Relaxed structures from a DFT study of the aqueous cleavage of the Si-O bond of Si(OH)2F-OSiH3 (a cluster model of SiO2) by two HF; 3 further explicit waters, its parts already together

They can include metastable forms and fragments. Learned potentials proposed many of the starting structures.

The reactants' complex (3 F, 13 H, 6 O and 2 Si atoms, singlet), relaxed in B3LYP-D4 in a continuum of water:
24
pbc="F F F"
O 0.308 2.211 -0.991
Si -0.98 1.25 -1.147
O -0.614 -0.331 -1.252
F -1.673 1.723 -2.518
O -2.095 1.418 0
Si -2.57 1.617 1.567
F 1.01 -2.3 1.855
F 2.058 1.558 0.861
O 1.781 -1.102 -2.146
O 2.644 -0.698 0.425
O -1.102 -2.127 0.722
H 0.979 2.014 -0.289
H 0.251 -0.616 -1.656
H -2.564 0.298 2.242
H -3.938 2.18 1.56
H -1.637 2.54 2.255
H 0.092 -2.223 1.392
H 2.323 0.537 0.677
H 2.196 -0.531 -2.813
H 1.834 -2.002 -2.507
H 2.397 -0.888 -0.514
H 2.084 -1.296 0.974
H -0.991 -1.46 -0.004
H -1.791 -1.771 1.308

The products' complex (3 F, 13 H, 6 O and 2 Si atoms, singlet), relaxed in B3LYP-D4 in a continuum of water:
24
pbc="F F F"
O 1.226 1.642 1.405
Si 0.141 0.728 2.308
O -1.395 0.359 1.751
F 0.641 0.117 3.741
O -1.72 -0.489 -0.752
Si -1.803 -2.111 -1.082
F 0.717 -0.672 1.53
F -0.425 2.121 3.104
O 1.954 -1.411 -0.782
O 1.786 1.136 -1.075
O -0.472 1.419 -2.195
H -0.994 0.707 -1.74
H -2.082 0.992 2.013
H -3.196 -2.607 -0.939
H -1.365 -2.281 -2.486
H -0.925 -2.883 -0.17
H 1.197 2.594 1.59
H 1.946 0.125 -1.056
H 1.543 -1.362 0.106
H 2.842 -1.776 -0.639
H 1.599 1.38 -0.104
H -0.476 1.189 -3.137
H 0.891 1.277 -1.584
H -1.628 -0.192 0.195

An intermediate (3 F, 13 H, 6 O and 2 Si atoms, singlet), relaxed in B3LYP-D4 in a continuum of water:
24
pbc="F F F"
O -1.121 -0.432 1.108
Si -0.083 0.853 1.324
O 0.995 0.153 -0.012
F 1.202 0.649 2.308
O -0.207 2.21 0.408
Si -0.956 3.678 0.506
F -1.004 -2.352 -2.49
F -0.992 1.486 2.603
O 0.001 0.168 -2.402
O 2.052 -2.286 0.324
O -0.625 -2.759 -0.17
H -1.889 -0.439 1.7
H 1.424 -0.735 0.139
H -0.662 4.396 -0.755
H -0.43 4.458 1.652
H -2.422 3.512 0.651
H -0.888 -1.926 0.303
H 0.622 0.164 -0.959
H 0.349 -2.797 -0.029
H 0.673 0.305 -3.087
H 2.761 -2.522 -0.297
H 2.399 -2.498 1.206
H -0.36 -0.734 -2.562
H -0.84 -2.551 -1.47

An intermediate (3 F, 13 H, 6 O and 2 Si atoms, singlet), relaxed in B3LYP-D4 in a continuum of water:
24
pbc="F F F"
O 0.032 0.231 2.195
Si 1.071 0.594 0.902
O 1.564 -0.635 -0.142
F 2.42 0.333 1.903
O 1.526 2.16 0.619
Si 0.909 3.416 -0.251
F -0.342 0.778 -0.064
F -2.076 -0.957 1.995
O -0.07 -2.088 -1.497
O -1.712 -3.019 0.224
O -1.331 -0.059 -2.459
H 0.481 0.011 3.027
H 2.396 -1.067 0.104
H 0.795 3.07 -1.689
H -0.422 3.823 0.262
H 1.853 4.549 -0.1
H -1.026 0.482 -1.701
H -1.211 -0.445 2.078
H 0.622 -1.556 -0.962
H -0.596 -1.371 -2.001
H -1.859 -2.32 0.899
H -0.719 -2.497 -0.806
H -0.938 0.351 -3.246
H -1.366 -3.783 0.712
